Relaxed surfaces of HoPtGe (Pnma)

Miller indices refer to the conventional cell with roughly a = 7.0 Å, b = 4.3 Å, c = 7.6 Å. A slab's termination, or an adsorbate's site, needn't be the most stable one. Unless it was free, the lattice is the bulk crystal's, which may come from another functional.

A (101) slab (8 Ge, 8 Ho and 8 Pt atoms), relaxed in RPBE:
24
Lattice="4.4024 0 0 0 10.4358 0 0 0 23.6492" pbc="T T F"
Ge 3.302 2.321 7.757
Ho 1.101 4.317 7.772
Ho 3.302 9.599 7.848
Ge 3.302 6.347 8.103
Pt 1.101 7.56 8.118
Pt 1.101 1.325 8.563
Ge 1.101 9.472 9.797
Pt 3.302 4.338 9.881
Ho 3.302 1.161 10.733
Ge 1.101 3.254 10.654
Ho 1.101 6.381 10.743
Pt 3.302 8.64 10.854
Pt 1.101 1.796 12.796
Ho 3.302 4.055 12.907
Ho 1.101 9.274 12.916
Ge 3.302 7.181 12.995
Pt 1.101 6.098 13.768
Ge 3.302 0.964 13.852
Pt 3.302 9.11 15.086
Pt 3.302 2.876 15.532
Ge 1.101 4.089 15.546
Ho 1.101 0.837 15.801
Ho 3.302 6.119 15.877
Ge 1.101 8.115 15.892

A (101) slab with H added as an adsorbate (16 Ge, 1 H, 16 Ho and 16 Pt atoms), relaxed in RPBE with the first 24 atoms held:
49
Lattice="8.8049 0 0 0 10.4358 0 0 0 23.6492" pbc="T T F"
Ge 3.302 2.321 6.507
Ge 7.704 2.321 6.507
Ho 1.101 4.317 6.522
Ho 5.503 4.317 6.522
Ho 3.302 9.599 6.598
Ho 7.704 9.599 6.598
Ge 3.302 6.347 6.853
Ge 7.704 6.347 6.853
Pt 1.101 7.56 6.868
Pt 5.503 7.56 6.868
Pt 1.101 1.325 7.313
Pt 5.503 1.325 7.313
Ge 1.101 9.472 8.547
Ge 5.503 9.472 8.547
Pt 3.302 4.338 8.631
Pt 7.704 4.338 8.631
Ge 1.101 3.254 9.404
Ge 5.503 3.254 9.404
Ho 3.302 1.161 9.483
Ho 7.704 1.161 9.483
Ho 1.101 6.381 9.493
Ho 5.503 6.381 9.493
Pt 3.302 8.64 9.604
Pt 7.704 8.64 9.604
Pt 1.098 1.86 11.618
Pt 5.506 1.86 11.618
Ho 3.302 4.033 11.624
Ho 7.704 4.045 11.6
Ge 3.302 7.174 11.731
Ge 7.704 7.187 11.729
Ho 1.106 9.288 11.678
Ho 5.498 9.288 11.678
Pt 1.099 6.115 12.53
Pt 5.504 6.115 12.53
Ge 7.704 0.913 12.608
Ge 3.302 0.983 12.608
Pt 3.302 9.088 13.802
Pt 7.704 9.086 13.848
Ge 1.127 3.934 13.942
Ge 5.477 3.934 13.942
Pt 7.704 2.857 14.275
Ho 1.14 0.825 14.625
Ho 5.463 0.825 14.625
Pt 3.302 2.849 14.579
Ho 3.302 6.022 14.584
Ho 7.704 6.073 14.566
Ge 1.112 8.079 14.64
Ge 5.492 8.079 14.64
H 3.302 1.638 15.786

A (101) slab with H added as an adsorbate (16 Ge, 1 H, 16 Ho and 16 Pt atoms), relaxed in RPBE with the first 24 atoms held:
49
Lattice="8.8049 0 0 0 10.4358 0 0 0 23.6492" pbc="T T F"
Ge 3.302 2.321 6.507
Ge 7.704 2.321 6.507
Ho 1.101 4.317 6.522
Ho 5.503 4.317 6.522
Ho 3.302 9.599 6.598
Ho 7.704 9.599 6.598
Ge 3.302 6.347 6.853
Ge 7.704 6.347 6.853
Pt 1.101 7.56 6.868
Pt 5.503 7.56 6.868
Pt 1.101 1.325 7.313
Pt 5.503 1.325 7.313
Ge 1.101 9.472 8.547
Ge 5.503 9.472 8.547
Pt 3.302 4.338 8.631
Pt 7.704 4.338 8.631
Ge 1.101 3.254 9.404
Ge 5.503 3.254 9.404
Ho 3.302 1.161 9.483
Ho 7.704 1.161 9.483
Ho 1.101 6.381 9.493
Ho 5.503 6.381 9.493
Pt 3.302 8.64 9.604
Pt 7.704 8.64 9.604
Pt 1.101 1.761 11.51
Pt 5.503 1.815 11.55
Ho 3.279 4.069 11.651
Ho 7.727 4.069 11.651
Ho 1.101 9.264 11.67
Ho 5.503 9.286 11.673
Ge 3.316 7.184 11.759
Ge 7.69 7.184 11.759
Pt 1.101 6.103 12.526
Ge 3.304 0.986 12.602
Ge 7.702 0.986 12.602
Pt 5.503 6.096 12.567
Pt 3.326 9.139 13.828
Pt 7.68 9.139 13.828
Ge 5.503 4.085 14.215
Pt 3.317 2.918 14.29
Pt 7.689 2.918 14.29
Ge 1.101 4.069 14.293
Ho 5.503 0.834 14.544
Ho 1.101 0.868 14.528
Ge 5.503 8.08 14.645
Ge 1.101 8.196 14.645
Ho 3.19 6.158 14.674
Ho 7.816 6.158 14.674
H 1.101 5.27 15.581

A (101) slab with S added as an adsorbate (16 Ge, 16 Ho, 16 Pt and 1 S atoms), relaxed in RPBE with the first 24 atoms held:
49
Lattice="8.8049 0 0 0 10.4358 0 0 0 23.6492" pbc="T T F"
Ge 3.302 2.321 6.507
Ge 7.704 2.321 6.507
Ho 1.101 4.317 6.522
Ho 5.503 4.317 6.522
Ho 3.302 9.599 6.598
Ho 7.704 9.599 6.598
Ge 3.302 6.347 6.853
Ge 7.704 6.347 6.853
Pt 1.101 7.56 6.868
Pt 5.503 7.56 6.868
Pt 1.101 1.325 7.313
Pt 5.503 1.325 7.313
Ge 1.101 9.472 8.547
Ge 5.503 9.472 8.547
Pt 3.302 4.338 8.631
Pt 7.704 4.338 8.631
Ge 1.101 3.254 9.404
Ge 5.503 3.254 9.404
Ho 3.302 1.161 9.483
Ho 7.704 1.161 9.483
Ho 1.101 6.381 9.493
Ho 5.503 6.381 9.493
Pt 3.302 8.64 9.604
Pt 7.704 8.64 9.604
Pt 1.09 1.876 11.629
Pt 5.514 1.876 11.629
Ho 3.302 4.025 11.614
Ho 7.704 4.023 11.584
Ge 3.302 7.157 11.719
Ge 7.704 7.187 11.723
Ho 1.104 9.301 11.679
Ho 5.5 9.301 11.678
Pt 1.086 6.117 12.516
Pt 5.517 6.117 12.516
Ge 3.302 0.964 12.594
Ge 7.704 0.9 12.687
Pt 3.302 9.033 13.741
Ge 1.1 3.882 13.815
Ge 5.504 3.882 13.815
Pt 7.704 9.039 13.823
Pt 7.704 2.834 14.314
Pt 3.302 3.036 14.516
Ho 3.302 6.013 14.571
Ho 7.704 6.035 14.56
Ge 1.102 8.04 14.609
Ge 5.501 8.04 14.609
Ho 1.255 0.772 14.771
Ho 5.348 0.772 14.771
S 3.302 1.345 16.355

A (101) slab with S added as an adsorbate (16 Ge, 16 Ho, 16 Pt and 1 S atoms), relaxed in RPBE with the first 24 atoms held:
49
Lattice="8.8049 0 0 0 10.4358 0 0 0 23.6492" pbc="T T F"
Ge 3.302 2.321 6.507
Ge 7.704 2.321 6.507
Ho 1.101 4.317 6.522
Ho 5.503 4.317 6.522
Ho 3.302 9.599 6.598
Ho 7.704 9.599 6.598
Ge 3.302 6.347 6.853
Ge 7.704 6.347 6.853
Pt 1.101 7.56 6.868
Pt 5.503 7.56 6.868
Pt 1.101 1.325 7.313
Pt 5.503 1.325 7.313
Ge 1.101 9.472 8.547
Ge 5.503 9.472 8.547
Pt 3.302 4.338 8.631
Pt 7.704 4.338 8.631
Ge 1.101 3.254 9.404
Ge 5.503 3.254 9.404
Ho 3.302 1.161 9.483
Ho 7.704 1.161 9.483
Ho 1.101 6.381 9.493
Ho 5.503 6.381 9.493
Pt 3.302 8.64 9.604
Pt 7.704 8.64 9.604
Pt 1.101 1.751 11.497
Pt 5.503 1.832 11.558
Ho 1.101 9.266 11.616
Ho 3.271 4.076 11.666
Ho 7.735 4.076 11.666
Ho 5.503 9.265 11.666
Ge 3.305 7.168 11.785
Ge 7.701 7.168 11.785
Ge 3.31 0.944 12.571
Ge 7.696 0.944 12.571
Pt 1.101 6.084 12.587
Pt 5.503 6.083 12.557
Pt 3.353 9.118 13.829
Pt 7.654 9.118 13.829
Pt 3.33 2.871 14.241
Pt 7.676 2.871 14.241
Ge 5.503 4.069 14.164
Ge 1.101 4.01 14.32
Ho 1.101 0.843 14.513
Ho 5.503 0.798 14.544
Ge 1.101 8.206 14.511
Ge 5.503 8.035 14.642
Ho 3.139 6.13 14.827
Ho 7.867 6.13 14.827
S 1.101 5.225 16.419

A (101) slab (16 Ge, 16 Ho and 16 Pt atoms), relaxed in RPBE with the first 24 atoms held:
48
Lattice="8.8049 0 0 0 10.4358 0 0 0 23.6492" pbc="T T F"
Ge 3.302 2.321 6.507
Ge 7.704 2.321 6.507
Ho 1.101 4.317 6.522
Ho 5.503 4.317 6.522
Ho 3.302 9.599 6.598
Ho 7.704 9.599 6.598
Ge 3.302 6.347 6.853
Ge 7.704 6.347 6.853
Pt 1.101 7.56 6.868
Pt 5.503 7.56 6.868
Pt 1.101 1.325 7.313
Pt 5.503 1.325 7.313
Ge 1.101 9.472 8.547
Ge 5.503 9.472 8.547
Pt 3.302 4.338 8.631
Pt 7.704 4.338 8.631
Ge 1.101 3.254 9.404
Ge 5.503 3.254 9.404
Ho 3.302 1.161 9.483
Ho 7.704 1.161 9.483
Ho 1.101 6.381 9.493
Ho 5.503 6.381 9.493
Pt 3.302 8.64 9.604
Pt 7.704 8.64 9.604
Pt 1.101 1.797 11.548
Pt 5.503 1.797 11.548
Ho 3.302 4.055 11.666
Ho 7.704 4.056 11.665
Ge 3.302 7.177 11.744
Ge 7.704 7.177 11.743
Ho 1.101 9.27 11.672
Ho 5.503 9.27 11.672
Pt 1.1 6.096 12.516
Pt 5.503 6.096 12.516
Ge 3.302 0.955 12.596
Ge 7.704 0.955 12.595
Pt 3.302 9.108 13.823
Pt 7.704 9.107 13.822
Pt 3.302 2.855 14.277
Pt 7.704 2.857 14.277
Ge 1.101 4.103 14.311
Ge 5.503 4.103 14.311
Ho 1.1 0.842 14.545
Ho 5.504 0.842 14.545
Ho 3.302 6.114 14.646
Ho 7.704 6.115 14.644
Ge 1.101 8.107 14.649
Ge 5.502 8.107 14.649
